Relaxed crystal structures

Mg3Ti2O7 (P-1), relaxed in r2SCAN:
{"group": "P-1", "cell": {"a": 5.346, "b": 4.963, "c": 5.348, "alpha": 101.36, "beta": 91.44, "gamma": 105.04}, "sites": [["Mg", "1a", 0, 0, 0], ["Mg", "2i", 0.8155, 0.3918, 0.677], ["Ti", "2i", 0.4211, 0.7009, 0.8354], ["O", "1h", 0.5, 0.5, 0.5], ["O", "2i", 0.8785, 0.2597, 0.3169], ["O", "2i", 0.3294, 0.9371, 0.1616], ["O", "2i", 0.2569, 0.3815, 0.9843]]}
